Relaxed surfaces of Cs3Sb2Br9 (P-3m1)

Miller indices refer to the conventional cell with roughly a = 8.0 Å, c = 9.8 Å. A slab's termination, or an adsorbate's site, needn't be the most stable one. Unless it was free, the lattice is the bulk crystal's, which may come from another functional.

A (0001) slab (18 Br, 6 Cs and 4 Sb atoms), relaxed in r2SCAN:
28
Lattice="7.9807 0 0 -3.9903 6.9115 0 0 0 32.7689" pbc="T T F"
Br 0 2.34 8.184
Br -1.963 5.741 8.184
Br 1.963 5.741 8.184
Cs 3.99 2.304 8.53
Sb 0 4.608 9.572
Cs 0 0 11.506
Br -1.984 3.462 11.495
Br 1.984 3.462 11.495
Br 0 6.899 11.495
Sb 3.99 2.304 13.333
Cs 0 4.608 14.718
Br 2.052 1.185 14.789
Br 5.929 1.185 14.789
Br 3.99 4.542 14.789
Br 0 2.369 17.98
Br -1.938 5.727 17.98
Br 1.938 5.727 17.98
Cs 3.99 2.304 18.051
Sb 0 4.608 19.436
Cs 0 0 21.263
Br 3.99 0.013 21.274
Br 2.006 3.449 21.274
Br 5.974 3.449 21.274
Sb 3.99 2.304 23.197
Cs 0 4.608 24.239
Br 2.027 1.17 24.585
Br 5.954 1.17 24.585
Br 3.99 4.571 24.585

A (10-10) slab (36 Br, 12 Cs and 8 Sb atoms), relaxed in r2SCAN:
56
Lattice="7.9807 0 0 0 19.5863 0 0 0 30.2029" pbc="T T F"
Br 3.99 0.101 8.281
Cs 0 19.357 8.666
Br 2.04 16.309 9.365
Br 5.941 16.309 9.365
Br 2.082 6.212 9.611
Br 5.899 6.212 9.611
Sb 3.99 7.824 10.412
Sb 3.99 17.793 10.404
Br 0 3.11 10.461
Br 0 13.207 10.609
Cs 3.99 3.066 10.696
Cs 3.99 13.164 10.818
Br 2.052 9.866 11.476
Br 5.928 9.866 11.476
Br 1.991 19.539 11.804
Br 5.989 19.539 11.804
Sb 0 11.571 12.682
Br 3.99 16.279 12.731
Cs 0 6.601 12.755
Br 3.99 6.791 12.766
Sb 0 1.829 12.855
Cs 0 16.309 12.889
Br 1.942 3.379 13.869
Br 6.038 3.379 13.869
Br 1.909 13.006 13.941
Br 6.071 13.006 13.941
Br 0 9.619 14.966
Cs 3.99 9.976 15.045
Br 0 0.175 15.237
Cs 3.99 19.404 15.158
Br 1.942 6.414 16.334
Br 6.038 6.414 16.334
Br 1.909 16.373 16.262
Br 6.071 16.373 16.262
Sb 0 7.964 17.348
Cs 0 13.07 17.313
Br 3.99 3.002 17.437
Cs 0 3.192 17.448
Br 3.99 13.1 17.472
Sb 0 17.809 17.521
Br 1.991 9.841 18.399
Br 5.989 9.841 18.399
Br 2.052 19.513 18.727
Br 5.928 19.513 18.727
Cs 3.99 16.216 19.385
Cs 3.99 6.727 19.506
Br 0 16.172 19.594
Br 0 6.683 19.742
Sb 3.99 1.969 19.791
Sb 3.99 11.586 19.799
Br 2.082 3.582 20.592
Br 5.899 3.582 20.592
Br 2.04 13.071 20.838
Br 5.941 13.071 20.838
Cs 0 10.023 21.537
Br 3.99 9.692 21.922

A (10-11) slab (18 Br, 6 Cs and 4 Sb atoms), relaxed in r2SCAN:
28
Lattice="7.9807 0 0 3.9903 11.9864 0 0 0 27.6736" pbc="T T F"
Br 6.48 10.223 8.533
Br 8.113 1.326 9.199
Cs 3.972 1.402 9.483
Sb 4.203 10.782 9.981
Br 1.986 4.6 10.096
Br 5.919 4.512 10.157
Br 4.031 7.979 10.961
Cs 7.913 7.933 11.175
Br 9.991 11.258 11.693
Sb 3.927 5.194 11.802
Br 5.737 11.319 11.979
Br 3.854 2.712 12.91
Cs 7.769 2.671 12.977
Br 9.903 6.042 13.798
Br 5.912 5.975 13.876
Cs 3.779 9.347 14.696
Br 7.844 9.306 14.763
Br 1.746 0.698 15.695
Sb 7.917 6.824 15.872
Br 6.001 0.759 15.98
Cs 3.922 4.084 16.499
Br 8.021 4.038 16.713
Br 9.91 7.506 17.516
Br 5.977 7.417 17.578
Sb 8.193 1.235 17.693
Cs 7.963 10.615 18.19
Br 4.123 10.691 18.475
Br 2.49 1.794 19.14

A (10-10) slab (18 Br, 6 Cs and 4 Sb atoms), relaxed in r2SCAN with the first 9 atoms held:
28
Lattice="7.9807 0 0 0 9.7932 0 0 0 29.0189" pbc="T T F"
Br 1.94 3.298 12.734
Br 6.041 3.298 12.734
Br 0 0 13.917
Cs 3.99 0 13.917
Br 1.94 6.495 15.101
Br 6.041 6.495 15.101
Cs 0 3.228 16.221
Sb 0 7.949 16.221
Br 3.99 3.298 16.285
Br 2.079 6.298 8.376
Br 5.901 6.298 8.376
Sb 3.99 7.859 9.245
Br 0 3.319 9.393
Cs 3.99 3.229 9.643
Br 2.042 0.027 10.447
Br 5.938 0.027 10.447
Br 3.99 6.702 11.549
Sb 0 1.822 11.564
Cs 0 6.627 11.605
Br 2.009 9.778 17.332
Br 5.972 9.778 17.332
Cs 3.99 6.513 18.314
Br 0 6.519 18.519
Sb 3.99 1.798 18.638
Br 2.029 3.297 19.662
Br 5.952 3.297 19.662
Cs 0 0.224 20.401
Br 3.99 9.736 20.79

A (10-13) slab (36 Br, 12 Cs and 8 Sb atoms), relaxed in r2SCAN:
56
Lattice="7.9807 0 0 3.9903 22.9308 0 0 0 30.1878" pbc="T T F"
Br 5.991 1.526 8.244
Br 2.014 1.453 8.251
Br 1.479 7.253 9.594
Br 8.041 21.501 9.793
Sb 4.011 1.227 9.92
Cs 4.008 21.642 9.995
Br 3.909 4.148 10.632
Cs 8.02 3.995 10.791
Sb 3.756 7.023 11.131
Br 10.035 18.338 11.126
Br 5.976 18.381 11.126
Br 3.819 9.637 11.723
Cs 7.962 9.542 11.945
Br 2.059 1 12.299
Br 6.029 1.08 12.256
Br 4.048 15.303 12.579
Br 5.952 6.613 12.867
Cs 8 15.476 12.9
Sb 4.02 17.933 12.862
Br 2.219 6.531 13.142
Br 3.969 20.846 13.648
Cs 8.013 20.887 13.671
Br 6.066 12.13 13.985
Br 9.919 12.226 13.968
Sb 8.028 0.765 14.347
Cs 4.183 3.524 14.584
Br 8.094 3.451 14.65
Br 10.014 17.709 15.099
Br 6.023 17.769 15.088
Br 8.094 9.096 15.538
Cs 4.183 9.024 15.604
Sb 8.028 11.782 15.841
Br 1.939 0.321 16.22
Br 6.066 0.418 16.203
Cs 4.023 14.591 16.517
Br 7.959 14.632 16.54
Br 2.219 6.017 17.046
Br 5.952 5.934 17.321
Sb 8.01 17.545 17.326
Cs 4.01 20.002 17.288
Br 8.039 20.175 17.609
Br 2.059 11.547 17.889
Br 6.029 11.468 17.932
Cs 7.962 3.006 18.243
Br 3.819 2.91 18.465
Sb 3.756 5.525 19.056
Br 6.045 17.14 19.062
Br 9.966 17.097 19.062
Cs 8.02 8.552 19.397
Br 3.909 8.399 19.556
Cs 7.999 13.836 20.192
Sb 4.011 11.321 20.268
Br 4.051 13.977 20.395
Br 1.479 5.294 20.594
Br 5.991 11.021 21.944
Br 2.014 11.094 21.937

A (10-12) slab (27 Br, 9 Cs and 6 Sb atoms), relaxed in r2SCAN:
42
Lattice="7.9807 0 0 0 16.9405 0 0 0 28.3839" pbc="T T F"
Br 5.967 8.308 8.247
Br 1.964 8.22 8.264
Br 2.493 14.163 8.59
Sb 7.95 8.291 9.95
Br 0.077 11.285 10.142
Sb 0.224 14.2 10.15
Br 7.894 5.653 10.275
Cs 3.944 11.163 10.326
Br 0.164 16.873 10.293
Cs 3.969 5.865 10.478
Cs 3.999 16.81 10.517
Br 6.008 14.088 11.939
Br 5.898 2.728 12.111
Br 2.046 2.831 12.075
Br 1.765 14.055 12.213
Br 1.92 8.475 12.333
Br 5.937 8.561 12.277
Sb 3.936 2.71 13.989
Br 3.868 0.028 14.15
Br 4.026 5.661 14.192
Cs 7.944 5.661 14.192
Br 3.868 11.295 14.233
Cs 7.782 11.35 14.161
Cs 7.782 16.914 14.223
Sb 3.936 8.613 14.395
Br 1.92 2.848 16.051
Br 5.937 2.762 16.107
Br 1.765 14.209 16.171
Br 2.046 8.491 16.309
Br 5.898 8.595 16.273
Br 6.008 14.175 16.445
Cs 3.969 5.457 17.906
Cs 3.999 11.453 17.867
Cs 3.944 0.16 18.058
Br 7.894 5.67 18.108
Br 0.164 11.39 18.091
Br 0.077 0.038 18.242
Sb 0.224 14.064 18.234
Sb 7.95 3.032 18.434
Br 2.493 14.1 19.794
Br 5.967 3.015 20.137
Br 1.964 3.103 20.12

A (11-20) slab (27 Br, 9 Cs and 6 Sb atoms), relaxed in r2SCAN with the first 20 atoms held:
42
Lattice="9.7932 0 0 0 13.8229 0 0 0 28.351" pbc="T T F"
Br 6.495 1.184 12.125
Br 3.298 12.639 12.125
Br 0 3.456 12.18
Br 3.298 5.727 12.236
Br 6.495 8.095 12.236
Br 0 10.367 12.18
Cs 0 0 14.175
Br 3.298 2.368 14.175
Sb 1.844 4.608 14.175
Cs 6.565 4.608 14.175
Br 0 6.911 14.175
Cs 3.228 9.215 14.175
Sb 7.949 9.215 14.175
Br 6.495 11.455 14.175
Br 3.298 5.727 16.115
Br 6.495 8.095 16.115
Br 6.495 1.184 16.226
Br 0 3.456 16.171
Br 0 10.367 16.171
Br 3.298 12.639 16.226
Br 3.31 12.494 8.169
Br 0.032 10.101 8.314
Br 6.238 1.114 8.402
Sb 1.768 11.392 9.992
Br 9.607 0 10.211
Sb 7.796 2.242 10.156
Br 3.266 9.227 10.245
Br 6.33 4.484 10.303
Cs 6.49 11.53 10.279
Cs 3.156 1.953 10.437
Cs 0.05 7.129 10.497
Cs 3.156 1.953 17.914
Cs 0.05 7.129 17.854
Br 6.33 4.484 18.048
Br 9.607 0 18.14
Br 3.266 9.227 18.106
Cs 6.49 11.53 18.072
Sb 7.796 2.242 18.195
Sb 1.768 11.392 18.359
Br 6.238 1.114 19.949
Br 0.032 10.101 20.037
Br 3.31 12.494 20.182

A (20-21) slab (36 Br, 12 Cs and 8 Sb atoms), relaxed in r2SCAN with the first 30 atoms held:
56
Lattice="7.9807 0 0 3.9903 20.77 0 0 0 32.6549" pbc="T T F"
Sb 3.99 6.729 13.008
Sb 7.981 0.206 13.149
Br 3.99 4.613 14.636
Br 1.94 1.204 14.688
Br 6.041 1.204 14.688
Cs 7.981 4.657 14.72
Br 1.995 8.085 14.708
Br 5.985 8.085 14.708
Cs 3.99 11.513 14.696
Br 5.93 14.966 14.727
Br 10.031 14.966 14.727
Br 3.99 18.47 14.708
Cs 7.981 18.47 14.708
Br 7.981 11.557 14.779
Sb 3.99 15.964 16.266
Sb 7.981 9.441 16.408
Br 6.041 10.439 17.947
Br 9.92 10.439 17.947
Br 3.99 13.848 17.895
Br 3.99 0.022 18.038
Br 1.94 3.431 17.985
Br 6.041 3.431 17.985
Cs 3.99 6.935 17.966
Br 7.981 6.935 17.966
Cs 7.981 13.893 17.978
Br 5.985 17.32 17.966
Br 9.976 17.32 17.966
Cs 3.99 20.748 17.954
Sb 7.981 4.429 19.525
Sb 7.981 18.676 19.666
Br 3.99 0.099 8.247
Br 5.978 17.353 8.208
Br 9.983 17.353 8.208
Cs 3.99 20.498 8.475
Sb 7.981 18.353 9.613
Br 7.981 16.227 11.404
Br 7.981 2.318 11.476
Br 2.034 5.668 11.518
Br 5.946 5.668 11.518
Br 3.99 9.271 11.547
Cs 3.99 16.509 11.46
Br 6.002 19.68 11.497
Br 9.959 19.68 11.497
Cs 3.99 2.207 11.597
Cs 7.981 8.804 11.675
Cs 3.99 2.421 20.985
Br 7.981 2.276 21.066
Br 3.99 9.112 21.064
Br 6.076 19.772 21.098
Br 9.885 19.772 21.098
Br 2.065 5.722 21.211
Br 5.916 5.722 21.211
Cs 7.981 8.754 21.151
Sb 3.99 7.407 22.993
Br 2.064 8.61 24.234
Br 5.916 8.61 24.234

A (11-21) slab (27 Br, 9 Cs and 6 Sb atoms), relaxed in r2SCAN with the first 20 atoms held:
42
Lattice="12.6332 0 0 5.0708 11.5708 0 0 0 29.852" pbc="T T F"
Cs 12.615 2.74 12.449
Br 8.853 8.615 12.475
Br 8.852 1.657 13.078
Br 5.071 7.442 13.078
Cs 5.089 0.574 13.708
Br 13.922 6.27 13.682
Sb 3.641 5.132 14.23
Br 6.402 11.026 14.271
Br 10.148 5.218 14.374
Br 6.331 4.138 14.926
Cs 15.183 9.923 14.926
Br 2.514 3.058 15.478
Sb 9.021 3.144 15.622
Br 11.331 8.82 15.581
Cs 7.573 7.702 16.144
Br 11.373 2.005 16.17
Br 7.592 0.833 16.774
Br 3.81 6.619 16.774
Cs 12.681 5.535 17.403
Br 8.881 11.232 17.377
Br 13.393 10.396 8.105
Br 6.367 1.522 10.037
Sb 8.536 0.103 10.288
Br 2.593 0.384 10.864
Br 16.566 10.991 11.379
Cs 7.395 4.972 11.649
Br 12.613 9.856 11.751
Br 3.76 3.811 11.911
Sb 6.491 9.884 11.942
Sb 11.23 10.084 18.027
Br 8.991 4.35 18.051
Br 5.02 10.117 18.079
Cs 5.171 3.336 18.435
Br 13.841 8.89 18.644
Br 10.037 7.959 19.108
Sb 3.895 7.823 19.452
Cs 9.835 0.546 19.631
Br 6.341 6.78 19.772
Br 2.718 5.499 20.348
Br 6.055 0.102 20.428
Cs 7.6 10.114 20.653
Br 16.658 9.277 21.722

A (10-12) slab (27 Br, 9 Cs and 6 Sb atoms), relaxed in r2SCAN with the first 22 atoms held:
42
Lattice="7.9807 0 0 0 16.9405 0 0 0 32.3794" pbc="T T F"
Sb 0 14.016 14.019
Br 0 11.348 14.128
Br 0 0.022 14.192
Cs 3.99 0.022 14.192
Cs 3.99 5.648 14.163
Cs 3.99 11.336 14.221
Br 0 5.636 14.256
Sb 0 2.968 14.365
Br 1.94 2.894 16.198
Br 6.041 2.894 16.198
Br 2.051 8.45 16.181
Br 5.93 8.45 16.181
Br 1.995 14.143 16.19
Br 5.985 14.143 16.19
Sb 3.99 8.377 18.014
Br 3.99 5.709 18.123
Cs 0 0.008 18.158
Cs 0 5.697 18.217
Cs 0 11.323 18.187
Br 3.99 11.323 18.187
Br 3.99 16.937 18.252
Sb 3.99 14.269 18.36
Br 1.997 2.89 8.257
Br 5.984 2.89 8.257
Sb 3.99 2.896 9.981
Br 3.99 0.167 10.219
Cs 0 5.284 10.262
Cs 0 0.204 10.407
Br 3.99 5.796 10.373
Br 1.961 14.124 12.216
Br 6.02 14.124 12.216
Br 2.007 2.891 12.289
Br 5.974 2.891 12.289
Br 1.933 8.45 20.116
Br 6.048 8.45 20.116
Br 2.022 14.172 20.169
Br 5.959 14.172 20.169
Cs 3.99 11.094 21.844
Br 0 11.32 21.965
Sb 0 8.827 22.569
Br 1.928 9.084 24.266
Br 6.052 9.084 24.266
